Relaxed structures: Fm-3m Ag(111) on C2221 BaNb2O6(010)

11 cells of Ag(111) on 1 of BaNb2O6(010), with [2-31] along [100]; the film is strained by +3.2% and −2.7% in the plane and +0.0% along its normal. The learned potential PET-MAD placed the film on the substrate, for up to three pairs of terminations. DFT then relaxed up to 6 Å on each side of the interface, with the rest of the substrate held and the rest of the film rigid, and the same atoms of each slab alone.

The interface (55 Ag, 12 Ba, 24 Nb and 72 O atoms), relaxed in r2SCAN+rVV10:
163
Lattice="7.7481 0 0 0 10.291 0 0 0 43.2" pbc="T T F"
O 2.145 5.665 6.814
O 5.612 9.771 6.807
O 6.029 2.461 7.973
O 1.72 2.679 7.977
Ba 3.873 7.713 7.983
O 0.125 0.293 8.215
Nb 5.693 0.52 8.228
Nb 2.049 4.622 8.234
O 7.624 4.846 8.214
O 3.744 0.775 8.339
O 4.002 4.357 8.356
Nb 1.81 0.953 8.731
Nb 5.935 4.185 8.732
Ba 0.001 7.717 8.676
O 5.578 6.231 9.379
O 2.163 6.31 9.367
O 5.583 9.124 9.364
O 2.17 9.202 9.38
O 5.97 1.124 10.491
O 1.778 4.018 10.496
O 1.719 1.225 10.552
O 6.029 3.915 10.552
O 7.736 6.285 11.073
O 0.013 9.147 11.076
Nb 2.041 5.707 11.248
Nb 5.713 9.727 11.246
Nb 5.865 6.056 11.299
Nb 1.888 9.38 11.301
O 3.888 5.453 11.546
O 3.862 9.976 11.545
Ba 3.875 2.573 11.64
O 2.237 7.697 12.041
O 5.515 7.737 12.042
Ba 0.002 2.572 12.129
O 1.502 0 13.015
O 6.291 0 13.015
O 1.457 5.146 13.015
O 6.247 5.146 13.015
Ba 0 7.718 13.901
O 2.228 2.57 13.984
O 5.52 2.576 13.984
O 3.87 0.347 14.473
O 3.878 4.798 14.473
Ba 3.874 7.718 14.583
Nb 5.663 0.748 14.709
Nb 2.086 4.397 14.709
Nb 1.812 0.793 14.764
Nb 5.936 4.353 14.764
O 0.008 1.198 14.971
O 7.74 3.948 14.971
O 1.688 6.265 15.473
O 6.064 6.263 15.502
O 1.685 9.174 15.502
O 6.06 9.172 15.473
O 5.559 1.117 16.647
O 2.19 4.028 16.647
O 2.186 1.119 16.676
O 5.562 4.026 16.676
O 3.866 6.343 17.178
O 3.882 9.093 17.178
Nb 2.062 5.938 17.385
Nb 5.96 5.894 17.441
Nb 1.788 9.543 17.441
Nb 5.686 9.498 17.385
Ba 0 2.573 17.566
O 0.004 5.493 17.676
O 7.744 9.944 17.676
Ba 3.874 2.573 18.248
O 1.646 7.715 18.165
O 6.102 7.721 18.165
O 2.417 0 19.134
O 5.376 0 19.134
O 2.373 5.146 19.134
O 5.331 5.146 19.134
Ba 3.875 7.717 19.988
O 1.628 2.587 20.13
O 6.121 2.56 20.128
O 0.006 0.314 20.607
O 7.743 4.832 20.608
Ba 0.001 7.72 20.678
Nb 1.78 0.832 20.814
Nb 5.969 4.315 20.814
Nb 5.672 0.66 20.931
Nb 2.077 4.489 20.933
O 3.875 1.168 21.084
O 3.874 3.98 21.085
O 5.529 6.34 21.601
O 2.223 9.097 21.599
O 2.142 6.26 21.654
O 5.607 9.178 21.651
O 1.716 1.075 22.763
O 6.065 1.159 22.793
O 1.686 3.988 22.798
O 6.032 4.068 22.762
Nb 5.603 6.023 23.432
Nb 2.147 9.412 23.43
O 7.651 6.12 23.536
O 0.099 9.31 23.526
Ba 3.875 2.571 23.555
Nb 1.758 5.812 23.765
Nb 5.993 9.623 23.759
O 3.895 5.423 23.852
O 3.855 10.012 23.85
Ba 0 2.572 24.121
O 2.242 7.673 24.176
O 5.507 7.763 24.174
O 6.159 0.244 25.323
O 1.598 4.909 25.337
Ag 1.787 0.711 26.953
Ag 5.965 4.432 26.953
Ag 0.266 6.332 27.033
Ag 5.301 7.257 26.974
Ag 2.436 8.184 26.974
Ag 7.463 9.117 27.039
Ag 3.873 2.577 27.101
Ag 3.259 5.378 27.058
Ag 4.495 10.061 27.064
Ag 6.668 1.681 27.182
Ag 1.075 3.465 27.182
Ag 1.999 6.534 29.337
Ag 4.11 8.398 29.336
Ag 3.425 0.93 29.393
Ag 0.618 1.838 29.402
Ag 5.527 2.822 29.416
Ag 2.722 3.76 29.423
Ag 7.63 4.689 29.388
Ag 4.837 5.622 29.364
Ag 6.937 7.494 29.358
Ag 1.312 9.35 29.36
Ag 6.219 10.265 29.385
Ag 0.152 0.239 31.71
Ag 5.083 1.175 31.71
Ag 2.265 2.11 31.71
Ag 7.196 3.046 31.71
Ag 4.379 3.982 31.71
Ag 1.561 4.917 31.71
Ag 6.492 5.853 31.71
Ag 3.674 6.788 31.71
Ag 0.857 7.724 31.71
Ag 5.787 8.659 31.71
Ag 2.97 9.595 31.71
Ag 1.802 0.482 34.045
Ag 6.733 1.417 34.045
Ag 3.916 2.353 34.045
Ag 1.098 3.288 34.045
Ag 6.029 4.224 34.045
Ag 3.211 5.16 34.045
Ag 0.394 6.095 34.045
Ag 5.324 7.031 34.045
Ag 2.507 7.966 34.045
Ag 7.438 8.902 34.045
Ag 4.62 9.837 34.045
Ag 3.456 0.732 36.4
Ag 0.638 1.667 36.4
Ag 5.569 2.603 36.4
Ag 2.751 3.539 36.4
Ag 7.682 4.474 36.4
Ag 4.864 5.41 36.4
Ag 2.047 6.345 36.4
Ag 6.977 7.281 36.4
Ag 4.16 8.216 36.4
Ag 1.343 9.152 36.4
Ag 6.273 10.087 36.4

The slab of C2221 BaNb2O6(010) alone (12 Ba, 24 Nb and 72 O atoms), relaxed in r2SCAN+rVV10:
108
Lattice="7.7481 0 0 0 10.291 0 0 0 32" pbc="T T F"
O 2.145 5.665 6.733
O 5.612 9.771 6.725
O 6.029 2.461 7.892
O 1.72 2.679 7.896
Ba 3.873 7.713 7.902
O 0.125 0.293 8.134
Nb 5.693 0.52 8.147
O 7.624 4.846 8.133
Nb 2.049 4.622 8.153
O 3.744 0.775 8.258
O 4.002 4.357 8.275
Nb 1.81 0.953 8.65
Ba 0.001 7.717 8.595
Nb 5.935 4.185 8.651
O 5.578 6.231 9.298
O 2.163 6.31 9.286
O 5.583 9.124 9.283
O 2.17 9.202 9.298
O 5.97 1.124 10.41
O 1.778 4.018 10.414
O 1.719 1.225 10.47
O 6.029 3.915 10.47
O 7.736 6.285 10.992
O 0.013 9.147 10.994
Nb 2.041 5.707 11.167
Nb 5.865 6.056 11.218
Nb 1.888 9.38 11.219
Nb 5.713 9.727 11.165
O 3.888 5.453 11.465
O 3.862 9.976 11.464
Ba 3.875 2.573 11.559
Ba 0.002 2.572 12.048
O 2.237 7.697 11.96
O 5.515 7.737 11.961
O 1.502 0 12.934
O 6.291 0 12.934
O 1.457 5.146 12.934
O 6.247 5.146 12.934
Ba 0 7.718 13.82
O 2.228 2.57 13.903
O 5.52 2.576 13.903
O 3.87 0.347 14.392
O 3.878 4.798 14.392
Ba 3.874 7.718 14.502
Nb 5.663 0.748 14.628
Nb 2.086 4.397 14.628
Nb 1.812 0.793 14.683
Nb 5.936 4.353 14.683
O 0.008 1.198 14.89
O 7.74 3.948 14.89
O 1.688 6.265 15.392
O 6.064 6.263 15.421
O 1.685 9.174 15.421
O 6.06 9.172 15.392
O 2.186 1.119 16.595
O 5.559 1.117 16.566
O 2.19 4.028 16.566
O 5.562 4.026 16.595
O 3.866 6.343 17.097
O 3.882 9.093 17.097
Nb 2.062 5.938 17.304
Nb 5.686 9.498 17.304
Nb 5.96 5.894 17.359
Nb 1.788 9.543 17.359
Ba 0 2.573 17.485
O 0.004 5.493 17.595
O 7.744 9.944 17.595
O 1.646 7.715 18.084
O 6.102 7.721 18.084
Ba 3.874 2.573 18.167
O 2.417 0 19.053
O 5.376 0 19.053
O 2.373 5.146 19.053
O 5.331 5.146 19.053
Ba 3.874 7.718 19.921
O 1.635 2.588 20.046
O 6.113 2.557 20.047
Ba 0 7.72 20.446
O 0.002 0.315 20.519
O 7.746 4.83 20.518
Nb 1.782 0.854 20.739
Nb 5.966 4.292 20.739
Nb 5.691 0.608 20.863
Nb 2.058 4.538 20.863
O 3.88 1.138 21.019
O 3.868 4.008 21.019
O 5.587 6.375 21.51
O 2.164 9.062 21.51
O 2.113 6.26 21.593
O 5.635 9.177 21.592
O 1.708 1.094 22.67
O 6.077 1.181 22.727
O 1.671 3.965 22.726
O 6.041 4.052 22.669
Nb 5.658 6.095 23.335
Nb 2.092 9.342 23.335
Ba 3.874 2.574 23.385
O 7.602 5.92 23.731
O 0.147 9.516 23.728
O 3.984 5.423 23.844
Nb 1.788 5.671 23.84
Nb 5.961 9.766 23.841
O 3.766 10.015 23.845
Ba 0.001 2.573 24.134
O 2.16 7.616 24.069
O 5.589 7.821 24.069
O 6.022 0.49 25.278
O 1.73 4.655 25.277

The strained slab of Fm-3m Ag(111) alone (55 Ag atoms), relaxed in r2SCAN+rVV10:
55
Lattice="7.7481 0 0 0 10.291 0 0 0 22.4" pbc="T T F"
Ag 1.756 0.686 6.51
Ag 6.688 1.622 6.509
Ag 3.871 2.558 6.51
Ag 1.052 3.493 6.51
Ag 5.983 4.43 6.51
Ag 3.166 5.363 6.509
Ag 0.349 6.298 6.51
Ag 5.279 7.235 6.509
Ag 2.461 8.17 6.51
Ag 7.391 9.106 6.509
Ag 4.574 10.041 6.509
Ag 3.412 0.932 8.863
Ag 0.595 1.867 8.862
Ag 5.525 2.803 8.862
Ag 2.708 3.74 8.864
Ag 7.639 4.674 8.864
Ag 4.822 5.611 8.862
Ag 2.004 6.545 8.863
Ag 6.935 7.481 8.863
Ag 4.117 8.416 8.863
Ag 1.3 9.352 8.862
Ag 6.23 10.288 8.863
Ag 0.137 0.237 11.201
Ag 5.067 1.173 11.201
Ag 2.25 2.108 11.201
Ag 7.18 3.044 11.201
Ag 4.363 3.979 11.201
Ag 1.545 4.915 11.201
Ag 6.476 5.85 11.201
Ag 3.659 6.786 11.201
Ag 0.841 7.721 11.201
Ag 5.772 8.657 11.201
Ag 2.954 9.592 11.201
Ag 1.787 0.479 13.537
Ag 6.717 1.415 13.537
Ag 3.9 2.35 13.537
Ag 1.082 3.286 13.537
Ag 6.013 4.222 13.537
Ag 3.196 5.157 13.537
Ag 0.378 6.093 13.537
Ag 5.309 7.028 13.537
Ag 2.491 7.964 13.537
Ag 7.422 8.899 13.537
Ag 4.604 9.835 13.537
Ag 3.44 0.73 15.891
Ag 0.622 1.665 15.891
Ag 5.553 2.601 15.891
Ag 2.736 3.536 15.891
Ag 7.666 4.472 15.891
Ag 4.849 5.407 15.891
Ag 2.031 6.343 15.891
Ag 6.962 7.278 15.891
Ag 4.144 8.214 15.891
Ag 1.327 9.149 15.891
Ag 6.257 10.085 15.891
